Relaxed structures from a DFT study of EtOH adsorbed on Ge(100)-(2×1), with one Cl on each dimer atom

They can include metastable forms and reference structures, such as a clean host or a free molecule. Learned potentials proposed many of the starting structures, and made any amorphous part.

A slab (C2Cl8Ge56H22O), relaxed in r2SCAN+rVV10 with the first 32 atoms held:
89
Lattice="11.3135 0 0 0 11.3135 0 0 0 32" pbc="T T F"
H 3.676 0.848 5.005
H 9.331 0.846 5
H 4.809 1.98 5.005
H 10.467 1.982 5
H 0.846 3.675 5
H 6.505 3.676 5.005
H 1.982 4.811 5
H 7.637 4.809 5.005
H 3.675 6.503 5
H 9.333 6.505 5.005
H 4.811 7.639 5
H 10.465 7.637 5.005
H 0.848 9.333 5.005
H 6.503 9.331 5
H 1.98 10.465 5.005
H 7.639 10.467 5
Ge 2.828 0 5.937
Ge 8.485 0 5.937
Ge 0 2.828 5.937
Ge 5.657 2.828 5.937
Ge 2.828 5.657 5.937
Ge 8.485 5.657 5.937
Ge 0 8.485 5.937
Ge 5.657 8.485 5.937
Ge 1.414 1.414 7.351
Ge 7.071 1.414 7.351
Ge 4.243 4.243 7.351
Ge 9.899 4.243 7.351
Ge 1.414 7.071 7.351
Ge 7.071 7.071 7.351
Ge 4.243 9.899 7.351
Ge 9.899 9.899 7.351
Ge 11.287 0.021 8.756
Ge 2.815 2.847 8.758
Ge 8.501 2.809 8.758
Ge 0.024 5.637 8.757
Ge 5.638 5.671 8.76
Ge 2.849 8.46 8.756
Ge 8.463 8.512 8.755
Ge 5.676 11.297 8.759
Ge 4.249 1.418 10.102
Ge 7.068 4.236 10.103
Ge 9.901 7.078 10.079
Ge 1.408 9.895 10.078
Ge 9.89 1.415 10.247
Ge 1.422 4.24 10.243
Ge 4.245 7.065 10.245
Ge 7.07 9.905 10.248
Ge 8.488 5.67 11.448
Ge 2.819 11.306 11.444
Ge 5.669 2.817 11.501
Ge 0 8.486 11.459
Ge 8.473 0.01 11.718
Ge 11.31 2.833 11.687
Ge 2.842 5.644 11.709
Ge 5.652 8.489 11.694
Ge 1.471 1.341 12.982
Ge 4.322 4.166 13.045
Ge 9.826 4.313 12.98
Ge 7.138 7.012 12.995
Ge 1.354 7.13 12.996
Ge 9.962 9.838 13.004
Ge 4.175 9.977 12.988
Ge 7.002 1.475 13.077
Ge 10.792 6.178 14.241
Ge 9.015 7.959 14.248
Ge 2.309 9.004 14.238
Ge 0.529 10.782 14.248
Ge 5.118 0.494 14.317
Ge 3.315 2.289 14.273
Ge 8.001 3.356 14.298
Ge 6.207 5.152 14.286
Cl 8.95 2.815 16.156
Cl 2.491 2.953 16.164
Cl 5.602 5.913 16.228
Cl 5.658 10.87 16.182
Cl 11.299 5.733 16.286
Cl 2.771 8.482 16.276
Cl 8.541 8.45 16.29
Cl 0.049 11.257 16.293
O 5.705 2.733 16.415
H 5.05 3.44 16.475
H 6.817 1.653 17.719
C 6.134 2.498 17.773
H 6.701 3.369 18.12
H 4.412 1.336 18.349
C 4.97 2.207 18.692
H 4.286 3.057 18.741
H 5.335 2.012 19.702

A slab (C2Cl8Ge56H22O), relaxed in r2SCAN+rVV10 with the first 32 atoms held:
89
Lattice="11.3135 0 0 0 11.3135 0 0 0 32" pbc="T T F"
H 3.676 0.848 5.005
H 9.331 0.846 5
H 4.809 1.98 5.005
H 10.467 1.982 5
H 0.846 3.675 5
H 6.505 3.676 5.005
H 1.982 4.811 5
H 7.637 4.809 5.005
H 3.675 6.503 5
H 9.333 6.505 5.005
H 4.811 7.639 5
H 10.465 7.637 5.005
H 0.848 9.333 5.005
H 6.503 9.331 5
H 1.98 10.465 5.005
H 7.639 10.467 5
Ge 2.828 0 5.937
Ge 8.485 0 5.937
Ge 0 2.828 5.937
Ge 5.657 2.828 5.937
Ge 2.828 5.657 5.937
Ge 8.485 5.657 5.937
Ge 0 8.485 5.937
Ge 5.657 8.485 5.937
Ge 1.414 1.414 7.351
Ge 7.071 1.414 7.351
Ge 4.243 4.243 7.351
Ge 9.899 4.243 7.351
Ge 1.414 7.071 7.351
Ge 7.071 7.071 7.351
Ge 4.243 9.899 7.351
Ge 9.899 9.899 7.351
Ge 11.292 0.026 8.756
Ge 2.804 2.849 8.755
Ge 8.503 2.813 8.761
Ge 0.015 5.637 8.757
Ge 5.642 5.675 8.761
Ge 2.855 8.464 8.756
Ge 8.465 8.5 8.757
Ge 5.678 11.289 8.755
Ge 4.238 1.409 10.08
Ge 7.075 4.248 10.107
Ge 9.895 7.067 10.097
Ge 1.42 9.905 10.076
Ge 9.897 1.421 10.248
Ge 1.408 4.243 10.242
Ge 4.251 7.07 10.248
Ge 7.073 9.894 10.243
Ge 0.008 8.494 11.438
Ge 2.828 0 11.459
Ge 5.65 2.816 11.453
Ge 8.488 5.661 11.499
Ge 11.305 2.841 11.711
Ge 2.818 5.663 11.688
Ge 5.67 8.479 11.712
Ge 8.491 11.304 11.693
Ge 1.467 1.345 13.001
Ge 7.002 1.465 12.992
Ge 4.28 4.161 12.983
Ge 1.33 7.139 12.983
Ge 9.961 9.805 12.985
Ge 4.179 9.959 13.001
Ge 9.837 4.32 13.055
Ge 7.146 7.009 13.059
Ge 6.15 5.1 14.233
Ge 2.299 9.004 14.237
Ge 0.513 10.779 14.239
Ge 5.127 0.519 14.253
Ge 3.343 2.29 14.251
Ge 7.954 3.319 14.264
Ge 10.821 6.184 14.318
Ge 9.007 7.99 14.337
Cl 0.486 5.493 16.113
Cl 8.332 9.066 16.084
Cl 8.409 2.617 16.25
Cl 5.551 0.046 16.308
Cl 2.875 2.756 16.299
Cl 5.499 5.57 16.262
Cl 2.822 8.503 16.268
Cl 0.045 11.308 16.274
O 8.67 5.952 16.49
H 7.754 5.651 16.556
H 9.984 6.893 17.718
C 9.047 6.347 17.824
H 8.299 7.046 18.212
H 9.966 4.472 18.353
C 9.208 5.154 18.737
H 8.269 4.604 18.83
H 9.507 5.485 19.734

A slab (C2Cl8Ge56H22O), relaxed in r2SCAN+rVV10 with the first 32 atoms held:
89
Lattice="11.3135 0 0 0 11.3135 0 0 0 32" pbc="T T F"
H 3.676 0.848 5.005
H 9.331 0.846 5
H 4.809 1.98 5.005
H 10.467 1.982 5
H 0.846 3.675 5
H 6.505 3.676 5.005
H 1.982 4.811 5
H 7.637 4.809 5.005
H 3.675 6.503 5
H 9.333 6.505 5.005
H 4.811 7.639 5
H 10.465 7.637 5.005
H 0.848 9.333 5.005
H 6.503 9.331 5
H 1.98 10.465 5.005
H 7.639 10.467 5
Ge 2.828 0 5.937
Ge 8.485 0 5.937
Ge 0 2.828 5.937
Ge 5.657 2.828 5.937
Ge 2.828 5.657 5.937
Ge 8.485 5.657 5.937
Ge 0 8.485 5.937
Ge 5.657 8.485 5.937
Ge 1.414 1.414 7.351
Ge 7.071 1.414 7.351
Ge 4.243 4.243 7.351
Ge 9.899 4.243 7.351
Ge 1.414 7.071 7.351
Ge 7.071 7.071 7.351
Ge 4.243 9.899 7.351
Ge 9.899 9.899 7.351
Ge 11.294 0.019 8.757
Ge 2.809 2.848 8.757
Ge 8.504 2.81 8.758
Ge 0.019 5.637 8.757
Ge 5.638 5.676 8.758
Ge 2.848 8.466 8.757
Ge 8.465 8.504 8.757
Ge 5.676 11.294 8.757
Ge 4.243 1.415 10.093
Ge 7.07 4.243 10.095
Ge 9.899 7.071 10.091
Ge 1.415 9.9 10.093
Ge 9.899 1.414 10.242
Ge 1.415 4.242 10.241
Ge 4.242 7.071 10.242
Ge 7.07 9.898 10.242
Ge 2.829 0.001 11.467
Ge 5.656 2.829 11.469
Ge 8.486 5.658 11.467
Ge 0 8.484 11.464
Ge 8.483 0 11.694
Ge 0 2.828 11.694
Ge 2.829 5.655 11.695
Ge 5.656 8.485 11.697
Ge 1.476 1.351 13.008
Ge 7.007 1.475 13.009
Ge 4.304 4.179 13.011
Ge 9.836 4.303 13.007
Ge 7.129 7.003 13.01
Ge 1.351 7.133 13.005
Ge 9.962 9.836 13.004
Ge 4.179 9.962 13.01
Ge 5.131 0.524 14.263
Ge 3.347 2.307 14.263
Ge 7.962 3.349 14.259
Ge 6.178 5.13 14.267
Ge 10.793 6.175 14.26
Ge 9.01 7.958 14.251
Ge 2.302 9.007 14.257
Ge 0.52 10.791 14.259
Cl 5.649 0.006 16.286
Cl 2.831 2.831 16.282
Cl 8.486 2.832 16.279
Cl 5.703 5.653 16.296
Cl 11.304 5.666 16.285
Cl 2.814 8.488 16.28
Cl 8.511 8.505 16.279
Cl 0.004 11.31 16.28
H 5.594 8.463 17.463
H 7.206 7.107 18.387
C 5.824 8.478 18.536
H 6.511 9.317 18.715
O 6.426 7.248 18.933
H 4.061 9.586 19.068
H 3.875 7.825 19.159
C 4.56 8.655 19.341
H 4.787 8.681 20.408

A slab (C2Cl8Ge56H22O), relaxed in r2SCAN+rVV10 with the first 32 atoms held:
89
Lattice="11.3135 0 0 0 11.3135 0 0 0 32" pbc="T T F"
H 3.676 0.848 5.005
H 9.331 0.846 5
H 4.809 1.98 5.005
H 10.467 1.982 5
H 0.846 3.675 5
H 6.505 3.676 5.005
H 1.982 4.811 5
H 7.637 4.809 5.005
H 3.675 6.503 5
H 9.333 6.505 5.005
H 4.811 7.639 5
H 10.465 7.637 5.005
H 0.848 9.333 5.005
H 6.503 9.331 5
H 1.98 10.465 5.005
H 7.639 10.467 5
Ge 2.828 0 5.937
Ge 8.485 0 5.937
Ge 0 2.828 5.937
Ge 5.657 2.828 5.937
Ge 2.828 5.657 5.937
Ge 8.485 5.657 5.937
Ge 0 8.485 5.937
Ge 5.657 8.485 5.937
Ge 1.414 1.414 7.351
Ge 7.071 1.414 7.351
Ge 4.243 4.243 7.351
Ge 9.899 4.243 7.351
Ge 1.414 7.071 7.351
Ge 7.071 7.071 7.351
Ge 4.243 9.899 7.351
Ge 9.899 9.899 7.351
Ge 11.289 0.021 8.755
Ge 2.813 2.847 8.761
Ge 8.5 2.809 8.757
Ge 0.026 5.636 8.755
Ge 5.637 5.673 8.758
Ge 2.849 8.46 8.755
Ge 8.463 8.512 8.757
Ge 5.674 11.299 8.761
Ge 4.247 1.42 10.107
Ge 7.066 4.239 10.097
Ge 9.905 7.077 10.076
Ge 1.41 9.895 10.08
Ge 9.892 1.415 10.242
Ge 1.422 4.243 10.247
Ge 4.244 7.066 10.243
Ge 7.068 9.907 10.249
Ge 8.493 5.665 11.438
Ge 5.659 2.833 11.499
Ge -0.001 8.486 11.46
Ge 2.821 11.301 11.454
Ge 8.475 0.015 11.711
Ge 11.301 2.836 11.688
Ge 2.84 5.652 11.712
Ge 5.661 8.477 11.693
Ge 1.449 1.333 12.981
Ge 9.814 4.312 12.986
Ge 7.131 6.978 12.983
Ge 1.35 7.132 13.003
Ge 9.95 9.831 12.999
Ge 4.173 9.951 12.994
Ge 7.007 1.494 13.057
Ge 4.315 4.181 13.057
Ge 3.318 2.272 14.231
Ge 10.783 6.178 14.239
Ge 8.996 7.953 14.238
Ge 5.123 0.492 14.266
Ge 7.99 3.36 14.32
Ge 6.175 5.165 14.335
Ge 2.296 9.007 14.255
Ge 0.512 10.776 14.25
Cl 8.961 2.675 16.122
Cl 5.493 6.252 16.073
Cl 2.659 2.744 16.258
Cl 11.304 5.68 16.27
Cl 2.716 8.537 16.312
Cl 8.527 8.484 16.273
Cl 5.577 11.108 16.253
Cl 0.039 11.245 16.297
H 4.908 2.838 16.54
O 5.826 3.134 16.478
H 7.132 4.078 17.713
C 6.193 3.534 17.813
H 5.444 4.236 18.192
H 7.103 1.658 18.356
C 6.345 2.345 18.733
H 5.403 1.8 18.826
H 6.641 2.681 19.73
